Relaxed structures: amorphous Al39Sn32Zn29 oxide

A learned potential made each cell by melting and quenching, and DFT then relaxed it at 0 K.

A cell of the glass, with its volume free (Al16O62Sn13Zn12), relaxed in r2SCAN+rVV10:
103
Lattice="10.6796 0 0 0 10.6796 0 0 0 10.6796" pbc="T T T"
O 3.034 9.433 0.083
Sn 0.34 2.444 0.156
O 0.251 0.198 0.329
O 5.286 0.789 0.359
Sn 3.263 7.54 0.395
O 1.732 3.842 0.474
O 3.555 5.473 0.546
O 7.504 9.141 0.546
Sn 9.537 9.476 0.547
O 9.612 3.827 0.611
Al 1.946 10.621 0.57
O 9.83 7.449 0.781
O 3.884 2.68 0.934
O 7.173 2.856 0.949
Al 5.485 5.619 1.126
O 7.426 5.792 1.494
O 5.059 7.325 1.635
Al 3.154 4.144 1.66
Zn 7.011 7.728 1.766
Sn 5.569 2.33 1.964
Zn 9.331 6.079 2.142
O 2.233 0.501 2.23
O 10.481 2.042 2.16
Zn 8.438 2.328 2.35
O 5.018 4.343 2.268
O 2.594 7.464 2.322
O 0.344 5.153 2.482
O 10.369 9.666 2.563
O 6.939 1.266 3.129
Al 10.657 3.585 3.142
Al 4.128 7.768 3.347
O 7.641 8.638 3.338
O 2.67 4.536 3.36
O 4.522 9.516 3.367
Al 3.492 0.25 3.463
Sn 0.587 0.674 3.552
O 4.525 1.666 3.611
O 9.008 3.725 3.641
Sn 1.472 6.367 3.619
Zn 6.387 10.015 3.702
O 10.075 6.969 3.955
Zn 4.898 4.814 4.236
O 5.273 6.729 4.172
Sn 9.416 8.888 4.211
O 1.024 2.645 4.254
O 6.423 3.665 4.444
O 9.5 0.423 4.516
O 2.229 0.036 4.703
O 2.78 7.588 4.717
Al 6.094 1.954 4.809
Al 2.141 3.741 5.134
Al 8.119 3.917 5.148
O 1.233 5.335 5.416
O 6.504 0.193 5.504
O 0.357 8.908 5.479
Zn 6.296 6.692 5.735
O 3.676 4.443 5.786
O 7.855 5.642 5.79
Zn 10.04 6.069 5.818
Al 8.32 0.479 5.896
O 7.764 2.249 5.888
Sn 2.281 9.11 6.039
O 8.498 9.213 6.026
O 4.902 2.082 6.192
O 9.608 4.132 6.379
O 4.182 9.542 6.601
Zn 2.804 6.019 6.653
O 2.087 2.855 6.867
Sn 5.241 0.409 7.237
Al 3.961 3.359 7.287
Sn 10.124 9.256 7.343
O 9.286 0.488 7.401
O 5.424 6.868 7.379
O 10.233 7.18 7.431
Zn 6.815 2.91 7.534
O 2.728 7.71 7.465
O 1.321 10.149 7.542
Zn 0.334 3.655 7.56
Zn 8.43 5.172 7.623
O 5.545 4.211 7.691
Al 4.43 8.211 8.01
Zn 1.674 1.252 8.076
O 6.881 1.038 8.323
O 4.128 1.805 8.48
O 3.329 4.8 8.529
Al 5.037 5.615 8.704
O 5.448 9.612 8.705
Al 8.876 1.541 8.766
O 8.228 3.245 8.838
O 10.629 2.107 8.903
O 0.565 4.96 8.943
O 8.515 5.951 9.334
O 9.894 8.843 9.312
Sn 10.369 6.796 9.481
O 4.439 7.214 9.509
Al 2.123 5.088 9.856
Sn 6.681 10.507 10.026
O 2.217 1.306 10.132
Al 3.936 1.658 10.206
O 5.957 5.066 10.176
O 1.604 6.801 10.191
O 8.539 0.592 10.26
Sn 7.873 4.418 10.521

A cell of the glass, with its volume free (Al16O62Sn13Zn12), relaxed in r2SCAN+rVV10:
103
Lattice="10.7254 0 0 0 10.7254 0 0 0 10.7254" pbc="T T T"
O 1.186 1.263 0.018
O 3.236 6.935 0.163
Sn 3.269 8.894 0.284
O 9.001 1.857 0.574
Al 8.449 0.185 0.69
O 4.252 2.234 0.736
O 0.333 5.958 0.721
O 6.969 8.074 0.675
Sn 0.154 2.872 0.762
Zn 6.039 9.824 0.98
O 1.926 3.673 1.202
Zn 2.267 5.671 1.24
O 6.578 3.881 1.316
O 1.824 9.301 1.545
Zn 10.698 9.439 1.643
O 4.29 10.023 1.593
O 7.723 10.059 2.086
Zn 8.133 2.91 2.173
O 8.126 5.884 2.217
O 4.027 4.924 2.286
Sn 3.275 2.782 2.444
O 9.978 3.674 2.377
Sn 7.974 7.883 2.385
O 10.018 7.79 2.482
Sn 10.232 5.707 2.623
O 2.372 1.059 2.825
O 9.977 0.11 2.858
Sn 6.101 5.142 2.893
Al 2.822 10.032 2.891
O 1.569 6.047 3.148
O 6.15 7.273 3.152
O 5.07 2.504 3.274
O 3.459 8.225 3.355
O 7.759 1.584 3.613
Al 8.25 10.538 3.823
Al 3.129 5.331 3.919
O 2.58 3.643 4.166
O 7.403 4.228 4.164
O 8.27 8.691 4.233
Al 0.16 0.294 4.326
Sn 5.184 8.632 4.254
O 1.475 9.794 4.325
Zn 1.845 7.723 4.376
O 6.401 10.26 4.381
O 4.901 5.351 4.526
O 3.907 10.372 4.475
Sn 5.236 1.156 4.628
O 9.759 5.871 4.616
Zn 9.764 7.842 4.899
Al 7.652 2.698 4.95
O 9.41 0.052 5.347
O 1.132 1.282 5.469
O 2.835 6.231 5.477
Al 2.521 0.073 5.569
Al 2.128 2.787 5.613
Zn 8.181 5.44 5.563
O 6.292 2.188 5.947
O 9.074 2.619 5.909
O 3.531 1.631 5.969
O 0.567 7.635 5.957
O 5.146 7.976 6.118
O 0.995 3.918 6.334
Sn 4.708 5.936 6.42
Zn 1.203 5.862 6.501
O 6.715 5.586 6.828
Al 9.373 0.93 6.898
Al 10.132 3.563 6.939
O 2.617 9.623 6.896
O 3.866 4.191 7.112
Zn 4.919 2.474 7.27
Zn 0.951 8.767 7.438
O 9.197 4.937 7.515
O 5.537 10.411 7.643
Sn 4.283 8.95 7.79
O 10.405 10.277 7.934
O 10.255 2.141 7.961
O 3.783 6.933 8.009
O 8.047 0.931 8.055
Al 7.546 5.265 8.413
Al 2.762 4.218 8.53
O 1.447 5.404 8.509
O 2.285 2.52 8.648
Al 6.915 10.537 8.7
O 7.834 8.92 8.803
Zn 0.645 0.983 8.933
O 0.029 7.826 8.939
O 4.97 1.958 9.094
O 7.132 3.689 9.142
Al 9.602 9.159 9.111
Zn 8.656 2.476 9.304
O 6.145 6.216 9.321
Sn 10.483 5.848 9.54
O 8.532 6.357 9.531
O 2.931 10.208 9.497
Al 4.429 6.504 9.629
O 4.914 8.456 9.721
O 4.034 4.688 9.774
Al 7.22 7.54 9.796
Sn 3.188 1.401 10.015
O 10.099 3.87 9.951
O 6.95 0.243 10.426
Sn 5.561 3.435 10.373
O 9.651 9.84 10.721

A cell of the glass, with its volume free (Al16O61Sn13Zn11), relaxed in r2SCAN+rVV10:
101
Lattice="10.7879 0 0 0 10.7879 0 0 0 10.7879" pbc="T T T"
O 5.742 2.008 0.014
Al 9.194 5.792 0.092
O 2.522 2.091 0.179
O 1.938 7.699 0.388
Al 3.373 6.225 0.646
O 7.741 4.839 0.689
O 9.634 7.403 0.758
O 4.223 7.897 0.901
Al 9.167 9.13 0.873
O 10.237 4.786 1.114
O 10.617 2.003 1.193
Sn 5.956 8.787 1.335
Al 3.109 9.225 1.256
O 4.631 10.431 1.288
Sn 8.887 3.165 1.402
Al 0.511 7.626 1.419
Al 1.505 2.35 1.623
Sn 5.939 5.298 1.603
O -0.001 9.378 1.648
Zn 5.905 1.935 1.996
O 7.825 9.415 1.953
O 6.731 7.014 2.102
O 7.813 1.594 2.234
O 3.932 5.62 2.284
O 2.047 1.026 2.719
O 1.516 3.75 2.741
O 6.129 3.759 2.803
Al 0.045 4.8 2.806
O 0.84 6.537 2.777
O 2.421 9.085 2.889
O 9.398 3.661 3.257
O 5.518 9.011 3.385
Sn 0.726 10.2 3.365
Zn 7.477 8.128 3.475
O 4.979 1.242 3.605
Zn 2.855 4.897 3.61
Al 8.365 1.059 3.807
O 10.01 0.588 3.892
Zn 3.706 8.382 4.343
O 10.401 8.68 4.344
Al 5.669 10.509 4.288
Sn 3.134 1.079 4.452
O 10.431 5.268 4.544
Zn 6.714 3.71 4.607
O 7.353 10.686 4.738
Sn 0.568 6.941 4.865
O 1.544 0.087 5.121
O 8.158 2.302 5.095
Al 9.398 3.823 5.074
O 7.769 7.761 5.233
O 4.177 10.228 5.277
O 2.195 5.098 5.475
O 4.636 7.031 5.491
O 2.178 7.792 5.567
Zn 10.756 1.061 5.756
O 2.965 2.55 5.835
O 0.023 2.956 5.767
O 5.535 4.225 6.017
O 8.133 4.66 5.962
Sn 9.152 8.862 6.022
Al 1.552 3.599 6.295
Zn 6.236 7.547 6.389
Zn 7.39 1.161 6.51
O 5.4 1.33 6.551
O 10.265 7.253 6.565
Sn 3.227 6.474 6.777
O 9.822 10.566 6.801
Al 6.883 4.757 7.159
O 6.097 9.363 7.156
Sn 4.558 3.03 7.283
Sn 4.428 10.515 7.375
O 2.607 9.926 7.721
O 6.557 6.313 7.821
O 3.675 4.768 7.929
O 8.664 8.812 8.034
O 1.42 3.49 8.074
O 1.496 6.251 8.062
O 6.425 3.428 8.321
Al 10.609 6.894 8.255
O 7.472 0.87 8.449
O 3.66 1.651 8.536
O 3.812 7.512 8.529
Al 10.069 9.978 8.578
O 0.327 8.533 8.882
Sn 7.092 9.714 8.923
O 0.257 0.601 8.996
Zn 1.693 1.797 9.017
Al 2.154 4.835 8.962
O 9.619 5.903 9.224
Sn 2.294 8.666 9.221
Zn 5.575 6.802 9.35
O 5.146 10.39 9.313
Al 7.003 2.259 9.521
O 9.014 10.098 10.186
O 8.52 2.501 10.332
O 6.695 8.297 10.272
Zn 9.933 1.167 10.403
Sn 4.072 0.872 10.494
O 2.297 5.129 10.614
O 2.594 10.126 10.582
O 4.97 5.609 10.7

A cell of the glass, with its volume free (Al16O62Sn13Zn12), relaxed in r2SCAN+rVV10:
103
Lattice="10.5049 0 0 0 10.5049 0 0 0 10.5049" pbc="T T T"
O 10.003 2.692 0.043
Al 6.176 8.527 0.014
O 2.251 2.703 0.233
Sn 6.263 1.117 0.264
Zn 7.606 5.969 0.394
O 8.238 1.05 0.499
O 1.449 8.162 0.518
O 1.49 5.278 0.753
O 9.267 9.327 0.855
O 9.369 6.672 1.013
Al 3.809 9.407 0.965
O 5.476 9.99 1.141
O 2.642 0.171 1.186
Sn 0.707 9.919 1.394
Al 4.728 4.381 1.512
Al 9.247 2.026 1.592
O 5.65 2.628 1.611
Zn 1.334 3.479 1.74
O 6.676 7.658 1.681
O 4.087 6.136 1.768
Zn 3.584 1.764 1.938
Sn 2.193 6.864 1.856
O 0.204 1.189 2.199
O 8.898 3.747 2.16
O 6.23 5.044 2.345
Zn 9.982 5.364 2.384
Sn 8.704 8.116 2.372
O 3.425 3.67 2.549
O 3.336 8.52 2.452
O 8.002 1.584 2.952
Sn 7.123 3.378 3.049
O 0.236 8.612 2.966
Sn 5.421 6.818 3.209
O 1.342 5.892 3.336
O 4.19 0.783 3.546
O 8.89 6.487 3.506
O 0.96 3.313 3.631
O 7.793 9.268 3.729
Al 3.539 9.681 3.825
Zn 0.849 1.317 4.103
Al 8.06 0.499 4.329
Sn 2.614 4.492 4.273
O 1.971 10.191 4.41
O 4.075 5.879 4.539
O 4.826 8.589 4.47
O 9.768 0.125 4.739
O 6.01 3.127 4.69
O 6.694 7.051 4.809
O 6.418 0.21 5.034
O 8.36 4.54 5.016
Sn 0.486 8.952 5.04
Zn 10.163 3.807 5.107
Al 6.587 8.898 5.066
Al 8.334 6.401 5.171
Sn 4.857 1.476 5.337
O 3.218 2.765 5.415
O 8.315 1.768 5.704
O 9.579 7.672 5.749
Zn 3.781 7.397 5.803
O 1.88 7.702 5.82
O 0.372 2.167 5.982
O 1.392 4.708 5.975
Sn 7.285 3.368 6.349
Al 9.665 0.967 6.571
O 4.36 0.026 6.683
O 7.42 9.013 6.722
O 0.206 10.004 6.831
Sn 1.895 2.923 6.997
O 5.939 1.992 7.127
Zn 1.265 6.387 7.086
O 8.01 6.392 7.077
Al 8.849 8.061 7.361
O 6.106 4.586 7.504
O 4.627 7.58 7.488
Zn 6.292 10.411 7.526
O 8.905 3.696 7.556
Zn 6.151 6.516 7.889
O 3.438 3.685 8.017
O 1.749 1.242 8.238
Al 8.944 5.345 8.211
O 10.221 6.54 8.253
Zn 3.511 0.314 8.366
O 9.119 1.174 8.371
Al 0.841 9.98 8.444
O 2.386 9.177 8.579
Sn 5.24 3.204 8.706
O 0.921 3.648 8.651
O 2.48 6.331 8.741
Al 3.444 7.798 8.76
O 9.588 8.94 8.783
Al 8.711 2.922 9.269
O 6.946 9.96 9.5
O 4.619 1.39 9.571
O 6.951 2.634 9.561
O 6.853 7.191 9.582
Al 0.929 2.033 9.712
Sn 2.486 4.55 9.654
O 8.437 4.722 9.736
Al 8.854 10.338 9.761
O 0.389 0.25 10.026
Zn 10.352 7.4 10.02
O 4.357 8.302 10.205
O 4.502 4.417 10.256

A cell of the glass, with its volume free (Al16O62Sn13Zn12), relaxed in r2SCAN+rVV10:
103
Lattice="10.7858 0 0 0 10.7858 0 0 0 10.7858" pbc="T T T"
O 7.658 6.103 0.03
Al 1.284 5.742 0.139
O 10.399 9.465 0.295
O 5.015 8.554 0.372
Sn 6.119 1.808 0.543
O 0.312 3.974 0.537
Al 6.594 7.528 0.511
O 4.531 0.542 0.647
Zn 2.652 1.301 0.746
O 7.669 3.315 0.688
O 10.623 6.495 0.799
O 2.178 10.164 0.878
O 4.655 3.259 0.99
O 2.741 5.196 1.034
O 7.712 8.667 1.339
O 5.712 6.479 1.746
Sn 4.013 9.622 1.688
Al 3.919 6.279 1.764
Sn 0.431 10.037 2.041
O 6.956 1.555 2.343
O 2.336 2.6 2.278
O 0.064 1.227 2.436
Al 7.777 3.136 2.443
Sn 0.448 3.235 2.416
Al 10.44 6.635 2.54
O 3.416 7.818 2.493
Al 3.808 3.467 2.573
O 0.696 8.053 2.782
Al 8.434 8.669 2.934
O 9.29 3.521 3.116
O 4.172 5.105 3.171
O 8.896 7.013 3.228
O 9.617 9.954 3.244
O 0.354 5.188 3.258
Al 5.886 5.677 3.304
O 6.632 4.098 3.436
O 4.858 10.351 3.354
O 2.177 10.07 3.494
Al 2.164 8.28 3.655
Zn 6.736 0.201 3.763
O 4.445 2.338 3.815
O 7.319 9.212 4.187
Zn 10.23 0.787 4.276
Sn 3.581 0.519 4.605
Al 5.925 2.9 4.589
O 0.408 3.022 4.613
Al 10.038 4.411 4.593
O 5.93 6.752 4.657
O 7.273 1.811 4.813
O 2.444 7.449 5.14
Al 6.993 7.978 5.34
O 2.154 1.239 5.683
Zn 4.344 7.346 5.655
O 8.71 3.976 5.826
O 2.542 4.253 5.95
O 10.526 5.604 5.861
O 3.518 9.637 5.872
Al 1.52 2.818 5.951
O 5.088 0.74 6.067
O 9.67 1.127 6.051
Al 8.356 2.273 6.097
O 5.464 3.563 6.134
Zn 1.574 5.956 6.072
O 0.192 9.57 6.32
O 8.224 7.32 6.39
O 5.916 8.587 6.622
Al 4.065 4.415 6.781
Sn 1.982 8.978 6.968
Al 4.821 9.919 7.106
Sn 9.056 5.521 7.23
O 4.242 6.101 7.165
Zn 9.526 8.556 7.278
O 0.744 2.52 7.514
O 7.511 2.028 7.6
Sn 10.748 0.494 7.696
Sn 5.5 2.039 7.671
O 1.669 7.146 7.658
Zn 6.77 7.345 8.038
O 7.158 5.406 8.055
O 3.939 3.3 8.152
O 3.802 8.741 8.225
O 9.15 10.121 8.382
O 5.17 0.225 8.476
O 9.751 7.002 8.45
O 1.505 10.237 8.519
O 9.399 4.236 8.924
Sn 3.301 6.891 8.851
Zn 8.314 1.058 9.046
O 1.759 4.909 9.344
Sn 0.44 3.209 9.431
O 10.181 1.491 9.459
O 6.032 2.93 9.551
O 7.018 8.347 9.624
Sn 7.492 4.413 9.793
O 4.558 5.709 9.897
Zn 5.71 9.869 9.886
O 2.275 2.413 10.082
Sn 3.582 3.951 10.105
Zn 1.262 9.105 10.099
Zn 9.354 6.858 10.263
O 2.093 7.369 10.399
O 7.232 0.366 10.455
Zn 8.557 9.578 10.485
